Relaxed structures from a DFT study of the reaction O-H* + GaEt3 → O-GaEt2* + C2H6 (first ligand exchange) on hydroxylated bixbyite In2O3(111), with 3.4 bridging OH per nm²

They can include metastable forms and reference structures, such as a clean host or a free molecule. Learned potentials proposed many of the starting structures, and made any amorphous part.

A slab (C4GaH21In48O78), relaxed in r2SCAN+rVV10 with the first 49 atoms held:
152
Lattice="14.3236 0 0 -7.1618 12.4046 0 0 0 27.5" pbc="T T F"
H 4.276 0.312 6.001
H 11.913 3.546 6
H 5.291 8.563 6
H 0.086 6.326 6.257
H -1.729 9.163 6.256
H 1.632 9.319 6.257
O 4.125 0.157 6.938
O 12.12 3.493 6.937
O 5.232 8.755 6.94
O -0.043 6.332 7.211
O 1.694 9.202 7.21
O -1.659 9.272 7.21
O 3.449 5.996 7.621
O -3.697 6.417 7.621
O 0.241 12.394 7.621
O 8.838 3.029 7.812
O 5.363 3.233 7.812
O 7.277 6.14 7.812
O 10.528 0.131 7.859
O 2.008 3.218 7.858
O 8.942 9.053 7.859
In -1.904 5.331 8.169
In 3.492 8.091 8.17
In -1.595 11.385 8.169
In 3.666 1.933 8.328
In 7.031 1.986 8.265
In 10.812 2.209 8.328
In 9.084 5.096 8.264
In 5.364 5.319 8.264
In 7 8.26 8.328
In -0.003 8.269 8.389
In 1.7 5.216 8.525
In -3.497 8.32 8.525
In 1.79 11.269 8.525
In 0.347 2.245 8.673
In -5.394 10.978 8.673
In 5.04 11.583 8.672
O 1.87 0.644 8.817
O 12.826 1.298 8.816
O 6.782 10.46 8.818
O -0.257 4.351 9.133
O 3.517 10.007 9.134
O -3.268 10.448 9.133
O 5.279 0.783 9.196
O 11.002 4.181 9.196
O 5.197 7.437 9.195
O -1.653 7.294 9.305
O 1.667 7.327 9.305
O -0.021 10.185 9.306
O 7.325 2.225 10.339
O 5.451 4.939 10.326
O 8.724 5.187 10.339
O 3.472 2.349 10.524
O 7.451 8.206 10.522
O 10.543 1.832 10.551
O 1.941 4.887 10.682
O -3.9 8.276 10.694
O 1.956 11.652 10.708
O 0.3 2.031 10.838
O -5.55 11.14 10.834
O 5.261 11.648 10.845
In 12.552 1.353 11.148
In 2.048 0.869 11.174
In 5.388 1.308 11.187
In 10.497 4.034 11.209
In 5.565 7.081 11.213
In 6.895 10.181 11.171
In 0.003 4.15 11.303
In -3.579 10.335 11.314
In 3.578 10.332 11.319
In 7.158 4.118 11.365
In 0.267 10.481 11.439
In 8.769 1.182 11.534
In 3.813 4.229 11.458
In 1.781 6.93 11.451
In 8.904 6.978 11.464
In -2.061 7.389 11.46
O -0.29 6.262 11.77
O 1.861 9.033 11.777
O -1.59 9.541 11.788
O -1.924 3.401 11.92
O 5.196 9.05 11.961
O -3.267 12.391 11.954
O 6.855 0.053 12.089
O 10.839 5.916 12.132
O 3.758 6.426 12.115
O 5.595 3.039 12.384
O 8.882 3.258 12.39
O 6.995 6.018 12.373
O 1.62 0.968 13.312
O 12.688 0.974 13.271
O 7.255 10.46 13.274
O 0.276 3.97 13.471
O 3.31 4.081 13.458
O 9.03 7.468 13.464
O -3.875 10.183 13.475
O 3.551 10.677 13.478
O 9.059 0.74 13.647
O 1.487 6.997 13.8
O -1.861 7.623 13.789
In 2.105 9.09 13.947
O 0.369 10.262 13.91
In -0.339 6.046 13.957
In -1.783 9.679 13.969
In -1.666 3.086 14.082
In -3.74 12.336 14.113
In 7.122 0.077 14.209
In 5.385 9.468 14.15
In 7.148 12.363 14.248
In 3.495 6.068 14.321
In 10.653 6.338 14.33
In 10.973 0.196 14.395
In 7.272 6.293 14.449
In 1.873 2.933 14.465
In 8.939 2.959 14.474
In 5.185 3.192 14.451
In 8.755 9.284 14.457
O 3.804 8.143 14.715
O -1.991 5.076 14.782
O -1.855 11.614 14.785
O 7.004 2.133 14.891
O 10.893 2.331 14.936
O 8.941 5.045 14.892
O 5.456 5.245 14.889
O 3.655 1.84 15.031
O 6.925 8.29 15.042
O 5.553 11.368 15.311
O 0.02 1.964 15.38
O -5.454 11.396 15.404
O 2.167 4.794 15.683
O -4.08 8.127 15.683
H -0.133 1.959 16.332
H -5.41 11.508 16.36
O 3.245 12.245 16.466
H 2.303 4.786 16.635
H -4.193 7.998 16.629
H 2.389 9.627 16.669
H 10.303 0.728 16.828
H 4.824 8.821 17.011
Ga 4.885 11.37 17.123
H 12.192 2.086 17.216
C 2.82 9.343 17.636
H 14.09 0.347 17.7
C 4.335 9.553 17.66
H 2.548 8.298 17.816
C 13.089 0.305 18.152
C 12.46 1.701 18.206
H 2.311 9.959 18.381
H -1.213 2.443 18.682
H 4.718 9.365 18.669
H 11.532 1.687 18.785
H 6.092 12.339 19.168

A slab (C4GaH21In48O78), relaxed in r2SCAN+rVV10 with the first 49 atoms held:
152
Lattice="14.3236 0 0 -7.1618 12.4046 0 0 0 27.5" pbc="T T F"
H 4.276 0.312 6.001
H 11.913 3.546 6
H 5.291 8.563 6
H 0.086 6.326 6.257
H -1.729 9.163 6.256
H 1.632 9.319 6.257
O 4.125 0.157 6.938
O 12.12 3.493 6.937
O 5.232 8.755 6.94
O -0.043 6.332 7.211
O 1.694 9.202 7.21
O -1.659 9.272 7.21
O 3.449 5.996 7.622
O -3.696 6.416 7.621
O 0.241 12.394 7.621
O 8.838 3.029 7.812
O 5.363 3.233 7.812
O 7.277 6.14 7.812
O 10.528 0.13 7.859
O 2.008 3.218 7.858
O 8.942 9.052 7.859
In -1.904 5.331 8.169
In 3.492 8.091 8.17
In -1.595 11.385 8.169
In 3.666 1.933 8.328
In 7.031 1.986 8.265
In 10.812 2.209 8.328
In 9.084 5.096 8.264
In 5.364 5.319 8.264
In 7 8.26 8.328
In -0.003 8.269 8.389
In 1.7 5.216 8.525
In -3.497 8.32 8.525
In 1.79 11.269 8.525
In 0.347 2.245 8.673
In -5.394 10.978 8.673
In 5.04 11.583 8.672
O 1.87 0.644 8.817
O 12.826 1.298 8.816
O 6.782 10.46 8.818
O -0.257 4.351 9.133
O 3.517 10.007 9.134
O -3.268 10.448 9.133
O 5.279 0.783 9.196
O 11.002 4.181 9.196
O 5.198 7.437 9.195
O -1.653 7.294 9.305
O 1.667 7.327 9.305
O -0.021 10.185 9.306
O 7.325 2.225 10.339
O 5.449 4.94 10.327
O 8.723 5.186 10.338
O 3.472 2.35 10.524
O 7.451 8.206 10.522
O 10.543 1.831 10.551
O 1.942 4.889 10.683
O -3.901 8.276 10.693
O 1.956 11.652 10.709
O 0.3 2.03 10.838
O -5.55 11.14 10.834
O 5.262 11.647 10.844
In 12.551 1.352 11.148
In 2.048 0.869 11.174
In 5.387 1.309 11.187
In 10.497 4.032 11.209
In 5.565 7.081 11.214
In 6.895 10.18 11.172
In 0.003 4.15 11.303
In -3.579 10.335 11.313
In 3.579 10.332 11.318
In 7.158 4.117 11.364
In 0.267 10.482 11.439
In 8.77 1.182 11.536
In 3.813 4.23 11.461
In 1.781 6.931 11.451
In 8.904 6.977 11.463
In -2.062 7.388 11.459
O -0.291 6.262 11.769
O 1.861 9.035 11.775
O -1.591 9.54 11.787
O -1.924 3.4 11.921
O 5.195 9.048 11.965
O -3.267 12.392 11.954
O 6.854 0.054 12.088
O 10.839 5.915 12.131
O 3.758 6.43 12.12
O 5.595 3.04 12.385
O 8.882 3.256 12.391
O 6.996 6.016 12.37
O 1.621 0.971 13.311
O 12.684 0.971 13.271
O 7.254 10.461 13.272
O 0.276 3.97 13.469
O 3.309 4.084 13.46
O 9.032 7.466 13.462
O -3.876 10.183 13.473
O 3.554 10.678 13.475
O 9.058 0.736 13.652
O 1.486 7.001 13.797
O -1.862 7.622 13.79
In 2.102 9.096 13.942
O 0.365 10.263 13.907
In -0.34 6.044 13.955
In -1.785 9.679 13.967
In -1.666 3.082 14.082
In -3.741 12.338 14.113
In 7.118 0.078 14.207
In 5.38 9.471 14.154
In 7.149 12.365 14.245
In 3.493 6.073 14.325
In 10.653 6.337 14.331
In 10.972 0.192 14.407
In 7.273 6.289 14.446
In 1.872 2.935 14.466
In 8.94 2.956 14.475
In 5.183 3.195 14.452
In 8.754 9.285 14.451
O 3.788 8.154 14.742
O -1.992 5.073 14.78
O -1.857 11.613 14.785
O 7.002 2.134 14.892
O 10.891 2.322 14.937
O 8.942 5.042 14.888
O 5.454 5.249 14.887
O 3.654 1.842 15.03
O 6.922 8.287 15.025
O 5.564 11.371 15.312
O 0.014 1.97 15.375
O -5.454 11.396 15.401
O 2.166 4.801 15.679
O -4.087 8.128 15.682
H -0.147 1.961 16.327
H -5.414 11.506 16.358
O 3.231 12.134 16.455
H 2.288 4.801 16.633
H -4.2 8.002 16.629
H 10.173 0.566 16.881
H 4.105 8.969 17.018
Ga 4.929 11.383 17.134
H 12.098 2.126 17.17
H 6.547 8.682 17.451
H -0.259 0.477 17.708
C 4.591 9.566 17.796
C 13.056 0.395 18.139
C 12.361 1.761 18.168
C 5.861 8.861 18.283
H 3.867 9.659 18.613
H 11.422 1.704 18.725
H -1.361 2.534 18.658
H 5.641 7.886 18.73
H 6.39 9.449 19.04
H 13.222 0.045 19.163

A slab (C4GaH21In48O78), relaxed in r2SCAN+rVV10 with the first 49 atoms held:
152
Lattice="14.3236 0 0 -7.1618 12.4046 0 0 0 27.5" pbc="T T F"
H 4.276 0.312 6.001
H 11.913 3.546 6
H 5.291 8.563 6
H 0.086 6.326 6.257
H -1.729 9.163 6.256
H 1.632 9.319 6.257
O 4.125 0.157 6.938
O 12.12 3.493 6.937
O 5.232 8.755 6.94
O -0.043 6.332 7.211
O 1.694 9.202 7.21
O -1.659 9.272 7.21
O 3.449 5.996 7.621
O -3.697 6.417 7.621
O 0.241 12.394 7.621
O 8.838 3.029 7.812
O 5.363 3.233 7.812
O 7.277 6.14 7.812
O 10.528 0.131 7.859
O 2.008 3.218 7.858
O 8.942 9.053 7.859
In -1.904 5.331 8.169
In 3.492 8.091 8.17
In -1.595 11.385 8.169
In 3.666 1.933 8.328
In 7.031 1.986 8.265
In 10.812 2.209 8.328
In 9.084 5.096 8.264
In 5.364 5.319 8.264
In 7 8.26 8.328
In -0.003 8.269 8.389
In 1.7 5.216 8.525
In -3.497 8.32 8.525
In 1.79 11.269 8.525
In 0.347 2.245 8.673
In -5.394 10.978 8.673
In 5.04 11.583 8.672
O 1.87 0.644 8.817
O 12.826 1.298 8.816
O 6.782 10.46 8.818
O -0.257 4.351 9.133
O 3.517 10.007 9.134
O -3.268 10.448 9.133
O 5.279 0.783 9.196
O 11.002 4.181 9.196
O 5.197 7.437 9.195
O -1.653 7.294 9.305
O 1.667 7.327 9.305
O -0.021 10.185 9.306
O 7.326 2.243 10.325
O 5.461 4.95 10.328
O 8.711 5.217 10.335
O 10.564 1.848 10.533
O 3.484 2.335 10.514
O 7.442 8.202 10.538
O 1.938 4.887 10.685
O -3.915 8.276 10.687
O 1.961 11.648 10.686
O 0.295 2.026 10.849
O -5.562 11.137 10.847
O 5.266 11.651 10.848
In 2.057 0.875 11.182
In 5.422 1.272 11.204
In 12.546 1.347 11.177
In 10.518 4.046 11.211
In 5.56 7.071 11.211
In 6.888 10.185 11.17
In 0.018 4.133 11.331
In -3.584 10.329 11.308
In 3.574 10.341 11.31
In 7.17 4.129 11.372
In 3.822 4.21 11.425
In 1.767 6.937 11.443
In -2.068 7.393 11.45
In 8.769 1.198 11.465
In 8.9 6.983 11.471
In 0.265 10.489 11.452
O -0.302 6.249 11.769
O 1.888 9.031 11.773
O -1.606 9.526 11.77
O 5.193 9.041 11.937
O -3.26 12.374 11.935
O -1.911 3.392 11.967
O 6.883 0.045 12.131
O 10.836 5.93 12.134
O 3.743 6.433 12.115
O 5.627 3.027 12.369
O 8.902 3.331 12.38
O 6.935 6.001 12.434
O 12.667 0.948 13.323
O 1.658 0.982 13.314
O 7.182 10.482 13.317
O 3.366 4.049 13.407
O 9.144 0.84 13.464
O 0.303 3.979 13.543
O 9.001 7.47 13.469
O -3.891 10.185 13.483
O 3.614 10.674 13.482
O 1.447 6.996 13.818
O -1.892 7.626 13.801
O 0.363 10.203 13.798
In -0.39 6.048 13.943
In -1.774 9.688 13.95
In 2.109 9.109 13.953
In -1.664 3.051 14.132
In 5.361 9.42 14.098
In -3.687 12.326 14.094
In 0.021 0.011 14.219
In 3.406 6.055 14.269
In 10.632 6.338 14.335
In 0.175 12.397 14.326
In 5.242 3.109 14.428
In 10.85 0.177 14.467
In 8.975 2.939 14.452
In 7.272 6.275 14.489
In 8.741 9.29 14.465
In 1.962 3.01 14.564
O 3.786 8.135 14.717
O -2.027 5.053 14.774
O -1.787 11.607 14.763
O 7.068 2.102 14.881
O 8.94 5.036 14.905
O 3.697 1.8 15.005
O 10.905 2.266 15.044
O 6.896 8.287 15.037
O 5.432 5.178 15.091
O 0.072 1.962 15.423
O -5.5 11.39 15.409
O 5.474 11.463 15.402
O -4.14 8.109 15.701
O 1.938 11.878 15.685
O 2.661 4.718 15.826
H -0.067 1.966 16.377
H 5.531 11.334 16.355
H -5.415 11.51 16.361
H -4.255 7.975 16.647
H 1.871 12.008 16.635
Ga 4.267 4.879 16.842
H 5.49 2.54 17.009
H 3.719 7.347 17.174
H 6.203 7.405 17.245
H 3.081 2.048 17.497
C 4.911 3.194 17.669
C 4.252 6.611 17.784
C 5.643 7.133 18.144
C 3.75 2.407 18.283
H 5.615 3.508 18.449
H 6.231 6.391 18.693
H 3.651 6.462 18.689
H 4.097 1.532 18.841
H 5.596 8.029 18.773
H 3.161 3.02 18.972

A slab (C4GaH21In48O78), relaxed in r2SCAN+rVV10 with the first 49 atoms held:
152
Lattice="14.3236 0 0 -7.1618 12.4046 0 0 0 27.5" pbc="T T F"
H 4.276 0.312 6.001
H 11.913 3.546 6
H 5.291 8.563 6
H 0.086 6.326 6.257
H -1.729 9.163 6.256
H 1.632 9.319 6.257
O 4.125 0.157 6.938
O 12.12 3.493 6.937
O 5.232 8.755 6.94
O -0.043 6.332 7.211
O 1.694 9.202 7.21
O -1.659 9.272 7.21
O 3.449 5.996 7.621
O -3.697 6.417 7.621
O 0.241 12.394 7.621
O 8.838 3.029 7.812
O 5.363 3.233 7.812
O 7.277 6.14 7.812
O 10.528 0.131 7.859
O 2.008 3.218 7.858
O 8.942 9.053 7.859
In -1.904 5.331 8.169
In 3.492 8.091 8.17
In -1.595 11.385 8.169
In 3.666 1.933 8.328
In 7.031 1.986 8.265
In 10.812 2.209 8.328
In 9.084 5.096 8.264
In 5.364 5.319 8.264
In 7 8.26 8.328
In -0.003 8.269 8.389
In 1.7 5.216 8.525
In -3.497 8.32 8.525
In 1.79 11.269 8.525
In 0.347 2.245 8.673
In -5.394 10.978 8.673
In 5.04 11.583 8.672
O 1.87 0.644 8.817
O 12.826 1.298 8.816
O 6.782 10.46 8.818
O -0.257 4.351 9.133
O 3.517 10.007 9.134
O -3.268 10.448 9.133
O 5.279 0.783 9.196
O 11.002 4.181 9.196
O 5.197 7.437 9.195
O -1.653 7.294 9.305
O 1.667 7.327 9.305
O -0.021 10.185 9.306
O 7.328 2.226 10.337
O 5.456 4.938 10.324
O 8.725 5.188 10.339
O 3.471 2.346 10.523
O 7.452 8.208 10.523
O 10.544 1.832 10.551
O 1.939 4.886 10.679
O -3.901 8.276 10.693
O 1.959 11.651 10.711
O 0.299 2.03 10.839
O -5.552 11.138 10.836
O 5.261 11.649 10.846
In 2.046 0.868 11.176
In 5.389 1.307 11.187
In 12.552 1.351 11.15
In 10.498 4.033 11.21
In 5.566 7.083 11.213
In 6.894 10.182 11.175
In 0.003 4.152 11.301
In -3.579 10.335 11.313
In 3.58 10.333 11.324
In 7.159 4.118 11.365
In 3.814 4.227 11.449
In 1.782 6.931 11.449
In 0.27 10.48 11.442
In 8.77 1.183 11.533
In 8.904 6.978 11.464
In -2.062 7.39 11.459
O -0.29 6.264 11.768
O 1.868 9.033 11.777
O -1.591 9.542 11.785
O -1.924 3.398 11.922
O 5.199 9.053 11.962
O -3.267 12.39 11.954
O 6.856 0.055 12.087
O 10.84 5.916 12.133
O 3.758 6.418 12.102
O 5.597 3.038 12.381
O 8.883 3.258 12.391
O 6.995 6.019 12.372
O 1.617 0.961 13.314
O 12.685 0.965 13.277
O 7.243 10.466 13.287
O 3.312 4.073 13.448
O 0.278 3.977 13.465
O 9.03 7.471 13.463
O -3.877 10.183 13.476
O 3.562 10.679 13.495
O 9.064 0.741 13.647
O 1.488 6.997 13.801
O -1.863 7.627 13.787
In 2.108 9.084 13.949
O 0.371 10.264 13.893
In -0.339 6.05 13.955
In -1.78 9.682 13.965
In -1.663 3.092 14.082
In -3.74 12.336 14.112
In 7.125 0.077 14.206
In 5.39 9.472 14.158
In 3.5 6.057 14.307
In 10.653 6.34 14.331
In 7.142 12.363 14.267
In 10.976 0.205 14.401
In 5.187 3.188 14.447
In 7.272 6.295 14.449
In 1.873 2.931 14.456
In 8.94 2.961 14.475
In 8.757 9.284 14.46
O 3.821 8.122 14.669
O -1.988 5.081 14.784
O -1.853 11.614 14.784
O 7.006 2.132 14.887
O 10.897 2.345 14.939
O 8.941 5.047 14.891
O 5.459 5.239 14.886
O 3.655 1.839 15.028
O 6.929 8.292 15.05
O 0.01 1.976 15.357
O -5.452 11.397 15.409
O 5.553 11.37 15.371
O 2.171 4.793 15.674
O -4.079 8.127 15.686
H -0.141 1.965 16.31
H 2.163 9.994 16.253
H -5.4 11.498 16.366
O 3.257 12.362 16.487
H 2.324 4.774 16.623
H -4.207 7.985 16.628
H 10.444 0.871 16.796
H 4.43 8.73 16.885
H 2.028 8.456 17.135
Ga 4.755 11.27 17.132
C 2.423 9.475 17.19
C 3.929 9.505 17.466
H 0.166 0.944 17.819
H 12.95 1.84 17.85
H 1.858 10.017 17.952
C 13.569 1.113 18.389
H 4.108 9.264 18.519
C 5.667 12.205 18.619
H 6.337 11.48 19.093
H -0.449 1.596 19.322
H 4.863 12.364 19.348
